Relaxed point defects in Si2ON2 (Cmc21)

Each is one defect in a periodic cell, named by the atoms that it adds and removes. Nearby atoms may have rearranged, and its site needn't be the most stable one. Unless it was free, the lattice is the bulk crystal's, which may come from another functional.

As in place of one Si atom (AsN32O16Si31, charge +1), loosely relaxed in HSE06:
80
Lattice="8.8851 -5.5014 0 -8.8851 -5.5014 0 0 -5.5014 -9.7122" pbc="T T T"
Si -1.574 -10.182 -9.709
Si 7.257 -10.173 -9.71
Si -2.849 -7.434 -9.709
O -4.455 -12.591 -9.488
O 4.459 -12.612 -9.48
O 0.001 -9.871 -9.478
O -0.037 -15.265 -9.43
N -2.519 -14.429 -8.951
N -6.956 -11.719 -8.951
N 1.962 -11.682 -8.956
N 6.944 -11.681 -8.954
N 2.485 -8.936 -8.956
N 2.529 -14.413 -8.943
N -1.961 -11.682 -8.948
N -2.479 -8.932 -8.949
Si -1.573 -11.832 -7.28
Si 1.572 -11.829 -7.286
Si -2.852 -9.082 -7.279
Si 2.867 -9.085 -7.283
Si 6.008 -9.073 -7.274
Si -1.588 -6.324 -7.275
Si -5.993 -9.078 -7.243
Si 1.557 -6.34 -7.248
O 0.003 -12.154 -7.059
O -4.429 -9.406 -7.047
O 4.436 -9.389 -7.041
O -0.011 -6.637 -7.045
N -2.488 -13.074 -6.519
N 2.496 -13.072 -6.529
N -6.935 -10.324 -6.536
N -1.943 -10.325 -6.52
N 1.949 -10.325 -6.529
N 6.922 -10.321 -6.525
N -2.492 -7.574 -6.523
N 2.489 -7.574 -6.531
Si -1.571 -10.175 -4.851
Si 1.569 -10.174 -4.863
Si -6.007 -7.425 -4.859
Si -2.865 -7.424 -4.852
Si 2.877 -7.419 -4.862
Si 6.022 -7.424 -4.851
Si -1.58 -4.674 -4.855
Si 1.566 -4.672 -4.856
O 0.004 -9.864 -4.606
O -4.44 -7.115 -4.615
O 4.445 -7.112 -4.616
O -0.003 -4.362 -4.628
N -1.952 -11.68 -4.091
N 1.956 -11.682 -4.106
N -6.399 -8.931 -4.106
N -2.483 -8.929 -4.096
N 2.493 -8.929 -4.11
N 6.4 -8.929 -4.093
N -1.956 -6.178 -4.096
N 1.954 -6.18 -4.106
Si 2.901 -9.05 -2.46
Si -7.325 -6.37 -2.461
Si -2.87 -9.072 -2.431
Si -1.578 -6.33 -2.428
Si 1.563 -6.329 -2.439
Si 7.301 -6.326 -2.425
Si -2.854 -3.579 -2.426
Si 2.872 -3.594 -2.44
O -0.004 -12.12 -2.167
O -4.443 -9.391 -2.192
O 4.449 -9.391 -2.182
O -0.003 -6.65 -2.195
N -1.959 -10.321 -1.665
N 1.962 -10.33 -1.715
N -6.407 -7.585 -1.679
N -2.491 -7.573 -1.666
N 2.48 -7.581 -1.67
N 6.406 -7.577 -1.665
N -1.954 -4.827 -1.666
N 1.957 -4.832 -1.674
Si -2.874 -7.417 0.001
Si 2.894 -7.383 -0.019
As -7.295 -4.668 -0.009
Si 1.568 -4.679 -0.006
Si 2.883 -1.963 -0.021

As in place of one Si atom (AsN32O16Si31, atomic moments summing to 0.7 μB), loosely relaxed in HSE06:
80
Lattice="8.8851 -5.5014 0 -8.8851 -5.5014 0 0 -5.5014 -9.7122" pbc="T T T"
Si -2.952 -12.873 -9.693
Si -1.559 -10.169 -9.693
Si -2.863 -7.426 -9.699
Si 7.205 -10.121 -9.591
O 4.433 -12.663 -9.54
O -4.521 -12.498 -9.507
O 0.025 -9.896 -9.475
O -0.219 -15.237 -8.958
N 2.505 -14.464 -8.972
N -7.055 -11.721 -8.996
N 1.966 -11.717 -8.984
N 2.505 -8.947 -8.986
N -2.68 -14.394 -8.932
N -1.99 -11.661 -8.933
N 6.841 -11.658 -8.909
N -2.45 -8.913 -8.929
Si 1.576 -11.861 -7.315
Si -1.573 -11.817 -7.272
Si -6.007 -9.121 -7.303
Si -2.855 -9.073 -7.265
Si 2.836 -9.082 -7.304
Si -1.625 -6.299 -7.256
Si 1.512 -6.336 -7.305
Si 5.955 -9.037 -7.239
O -0.001 -12.156 -7.076
O -4.43 -9.419 -7.069
O 4.394 -9.352 -6.961
O -0.054 -6.62 -7.016
N 2.5 -13.11 -6.565
N 1.939 -10.349 -6.569
N 2.44 -7.578 -6.562
N -2.486 -13.044 -6.497
N -6.925 -10.355 -6.55
N -1.933 -10.308 -6.5
N 6.867 -10.3 -6.5
N -2.506 -7.567 -6.498
Si 1.597 -10.207 -4.891
Si -6.007 -7.482 -4.898
Si 2.879 -7.441 -4.903
Si -1.58 -4.651 -4.851
Si 1.576 -4.715 -4.881
Si -1.546 -10.146 -4.832
Si -2.865 -7.413 -4.829
Si 6.036 -7.378 -4.826
O 0.036 -9.862 -4.613
O -4.448 -7.152 -4.609
O 4.445 -7.095 -4.644
O 0.007 -4.388 -4.65
N 1.939 -11.746 -4.182
N 2.553 -8.967 -4.165
N -6.375 -8.986 -4.129
N -2.431 -8.895 -4.055
N 6.468 -8.87 -4.078
N 1.942 -6.225 -4.124
N -1.989 -6.141 -4.076
N -1.956 -11.629 -4.044
Si 2.958 -9.095 -2.503
Si -7.247 -6.38 -2.507
Si 1.559 -6.377 -2.456
Si 2.893 -3.639 -2.457
Si -2.842 -9.056 -2.391
Si -1.591 -6.308 -2.412
Si 7.359 -6.264 -2.378
Si -2.779 -3.52 -2.415
O 0.057 -12.048 -2.184
O -4.413 -9.431 -2.212
O 4.531 -9.277 -2.218
O -0.019 -6.66 -2.211
N 2.223 -10.45 -1.802
N -6.416 -7.65 -1.71
N 2.447 -7.644 -1.703
N 1.976 -4.882 -1.694
N -1.922 -4.796 -1.653
N -1.895 -10.263 -1.59
N -2.525 -7.534 -1.641
N 6.486 -7.536 -1.632
As 1.387 -10.127 -0.111
Si 2.863 -7.462 -0.044
Si 1.595 -4.706 -0.025
Si 2.82 -1.924 -0.043

As in place of one Si atom (AsN32O16Si31, charge -1), loosely relaxed in HSE06:
80
Lattice="8.8851 -5.5014 0 -8.8851 -5.5014 0 0 -5.5014 -9.7122" pbc="T T T"
Si -2.991 -12.87 -9.682
Si -1.563 -10.173 -9.684
Si -2.867 -7.429 -9.701
O 4.422 -12.693 -9.617
O -4.554 -12.483 -9.511
Si 7.209 -10.109 -9.51
O 0.027 -9.924 -9.485
N 2.485 -14.496 -8.99
N 1.97 -11.742 -9.005
N 2.504 -8.959 -9.01
N 1.771 -6.224 -9.038
N -2.013 -11.66 -8.925
N 6.771 -11.658 -8.88
N -2.448 -8.914 -8.92
N 6.147 -8.885 -8.924
O -0.307 -15.296 -8.723
Si 1.479 -6.333 -7.356
Si 1.583 -11.884 -7.336
Si -1.575 -11.82 -7.269
Si -6.02 -9.146 -7.344
Si -2.862 -9.075 -7.257
Si 2.819 -9.08 -7.327
Si 5.937 -9.031 -7.227
Si -1.641 -6.288 -7.248
O -0.001 -12.155 -7.094
O -4.434 -9.431 -7.076
O -0.078 -6.629 -6.992
O 4.374 -9.328 -6.947
N 2.5 -13.136 -6.586
N -6.919 -10.38 -6.566
N 1.942 -10.367 -6.597
N 2.41 -7.581 -6.589
N -2.48 -13.043 -6.484
N -1.934 -10.311 -6.49
N 6.81 -10.31 -6.468
N -2.509 -7.575 -6.484
Si 1.619 -10.235 -4.913
Si -6.014 -7.522 -4.921
Si 2.878 -7.464 -4.934
Si 1.58 -4.754 -4.903
Si -1.529 -10.145 -4.824
Si -2.867 -7.427 -4.817
Si 6.046 -7.363 -4.813
Si -1.586 -4.655 -4.844
O 4.447 -7.095 -4.671
O 0.01 -4.429 -4.667
O 0.057 -9.868 -4.633
O -4.455 -7.198 -4.611
N 1.928 -11.787 -4.231
N 2.586 -8.996 -4.199
N -6.37 -9.029 -4.148
N 6.514 -8.846 -4.069
N 1.935 -6.262 -4.137
N -2.017 -6.136 -4.064
N -1.952 -11.613 -4.015
N -2.4 -8.894 -4.031
Si 2.996 -9.147 -2.524
Si -7.163 -6.37 -2.529
Si 1.552 -6.42 -2.47
Si 2.895 -3.676 -2.471
Si -2.83 -9.067 -2.366
Si -1.609 -6.312 -2.405
Si -2.726 -3.486 -2.408
Si 7.417 -6.23 -2.348
O 0.12 -11.974 -2.215
O -4.403 -9.463 -2.231
O 4.581 -9.123 -2.245
O -0.037 -6.664 -2.227
N -6.443 -5.044 -1.843
N -6.429 -7.706 -1.727
N 2.407 -7.702 -1.722
N 1.983 -4.924 -1.709
N -2.546 -7.531 -1.629
N 6.587 -7.53 -1.604
N -1.927 -4.798 -1.643
N -1.875 -10.247 -1.537
As 1.243 -10.079 -0.206
Si 2.845 -7.517 -0.066
Si 2.78 -1.906 -0.061
Si 1.604 -4.729 -0.04

As in place of one Si atom (AsN32O16Si31, charge -2, atomic moments summing to 0.6 μB), relaxed in HSE06:
80
Lattice="8.8851 -5.5014 0 -8.8851 -5.5014 0 0 -5.5014 -9.7122" pbc="T T T"
Si -2.9 -12.959 -9.7
Si -1.622 -10.187 -9.701
O 4.441 -12.482 -9.635
Si 7.459 -10.259 -9.558
O -4.483 -12.609 -9.493
O -0.032 -9.885 -9.505
N -2.486 -14.448 -8.969
N 6.894 -11.779 -8.97
N -7.069 -11.675 -9.023
N 1.951 -11.675 -8.986
N -2.56 -8.961 -8.962
N -6.17 -8.908 -8.951
N 2.441 -8.901 -8.998
N -1.984 -11.697 -8.948
O 8.457 -10.255 -8.162
Si -1.389 -6.144 -7.355
Si -1.567 -11.823 -7.285
Si 1.598 -11.827 -7.312
Si -5.936 -9.061 -7.316
Si 6.021 -9.078 -7.285
Si -2.818 -9.012 -7.254
Si 2.851 -9.03 -7.335
Si 1.538 -6.271 -7.322
O 0.015 -12.128 -7.078
O 4.423 -9.322 -7.129
O -4.376 -9.342 -6.908
O 0.058 -6.759 -6.835
N 1.964 -10.3 -6.571
N 2.526 -7.519 -6.586
N -2.466 -13.069 -6.516
N 2.509 -13.061 -6.545
N -6.859 -10.31 -6.542
N -1.917 -10.311 -6.531
N -2.377 -7.524 -6.544
N 6.729 -10.365 -6.419
Si -1.549 -10.165 -4.857
Si 1.612 -10.176 -4.894
Si -5.971 -7.442 -4.897
Si -2.805 -7.414 -4.901
Si 2.878 -7.405 -4.91
Si 1.582 -4.671 -4.899
Si 6.035 -7.41 -4.85
Si -1.604 -4.678 -4.845
O -0.005 -4.375 -4.687
O 0.036 -9.897 -4.629
O -4.398 -7.149 -4.647
O 4.454 -7.103 -4.64
N 1.999 -11.694 -4.172
N 2.513 -8.915 -4.152
N -1.968 -11.653 -4.083
N -6.392 -8.933 -4.117
N -2.424 -8.911 -4.082
N 6.427 -8.903 -4.077
N -1.958 -6.17 -4.061
N 1.961 -6.175 -4.117
Si 2.86 -9.082 -2.461
Si -7.294 -6.354 -2.515
Si 2.894 -3.586 -2.452
Si -2.815 -9.1 -2.406
Si -1.592 -6.33 -2.41
Si 1.575 -6.332 -2.448
Si 7.332 -6.313 -2.409
Si -2.861 -3.564 -2.428
O 0.02 -12.213 -2.313
O -4.414 -9.405 -2.228
O 4.444 -9.356 -2.23
O -0.006 -6.614 -2.193
N 1.962 -10.365 -1.814
N -6.384 -7.579 -1.716
N -2.492 -7.577 -1.654
N 2.446 -7.595 -1.688
N 6.43 -7.584 -1.675
N -1.989 -4.831 -1.657
N 1.959 -4.822 -1.693
N -1.889 -10.319 -1.62
As 1.073 -10.108 -0.151
Si 2.889 -7.441 -0.012
Si 1.555 -4.673 -0.023
Si -2.903 -1.941 -0.018
Si 2.809 -1.874 -0.036

As in place of one Si atom (AsN32O16Si31, charge -3), loosely relaxed in HSE06:
80
Lattice="8.8851 -5.5014 0 -8.8851 -5.5014 0 0 -5.5014 -9.7122" pbc="T T T"
Si -2.908 -13 -9.709
Si 3.009 -12.891 -9.709
Si -1.657 -10.202 -9.699
Si 7.531 -10.305 -9.595
O -4.495 -12.642 -9.507
O -0.06 -9.916 -9.499
N -2.469 -14.49 -8.991
N -7.105 -11.657 -9.023
N -2 -11.724 -8.955
N 1.986 -11.662 -8.975
N -2.601 -8.969 -8.961
N 2.407 -8.884 -8.991
N -1.908 -6.331 -8.986
N -5.742 -8.798 -8.901
O 8.438 -10.261 -8.073
Si -1.355 -6.143 -7.36
Si -1.552 -11.851 -7.299
Si 1.621 -11.825 -7.307
Si 6.025 -9.114 -7.313
Si -5.829 -9.027 -7.3
Si 2.84 -9.011 -7.334
Si 1.538 -6.228 -7.326
O 4.416 -9.309 -7.158
Si -2.813 -9.027 -7.24
O 0.034 -12.145 -7.102
O 0.079 -6.752 -6.784
O -4.324 -9.374 -6.721
N -6.832 -10.27 -6.552
N -1.886 -10.334 -6.552
N 1.959 -10.284 -6.561
N 2.529 -7.496 -6.588
N -2.449 -13.106 -6.533
N 2.524 -13.043 -6.519
N -2.355 -7.54 -6.546
N 6.678 -10.408 -6.415
Si -1.558 -10.193 -4.87
Si 1.604 -10.16 -4.883
Si -5.977 -7.42 -4.876
Si -2.808 -7.437 -4.909
Si 2.868 -7.392 -4.909
Si 6.03 -7.448 -4.872
Si -1.618 -4.709 -4.857
Si 1.581 -4.65 -4.915
O 4.454 -7.125 -4.656
O -0.019 -4.385 -4.719
O 0.021 -9.908 -4.627
O -4.396 -7.147 -4.627
N 2.003 -11.668 -4.151
N -1.973 -11.692 -4.119
N -6.433 -8.904 -4.103
N -2.445 -8.942 -4.098
N 2.48 -8.886 -4.135
N 6.404 -8.941 -4.087
N -1.949 -6.201 -4.062
N 1.973 -6.147 -4.112
Si -7.341 -6.318 -2.498
Si -2.845 -9.135 -2.421
Si 2.814 -9.07 -2.43
Si -1.591 -6.361 -2.409
Si 1.587 -6.319 -2.437
Si 7.293 -6.347 -2.435
Si -2.896 -3.606 -2.436
Si 2.853 -3.552 -2.441
O -0.015 -12.236 -2.345
O -4.455 -9.367 -2.243
O 4.405 -9.399 -2.249
O 0.002 -6.619 -2.197
N 1.834 -10.311 -1.818
N -1.977 -10.38 -1.656
N -2.484 -7.616 -1.662
N 2.476 -7.562 -1.671
N 6.434 -7.641 -1.693
N -6.418 -7.543 -1.707
N -2.018 -4.868 -1.658
N 1.931 -4.798 -1.684
As 0.975 -10.01 -0.102
O 4.516 -6.755 -0.064
Si 1.539 -4.672 -0.009
Si -2.897 -1.928 -0.037
Si 2.774 -1.846 -0.025
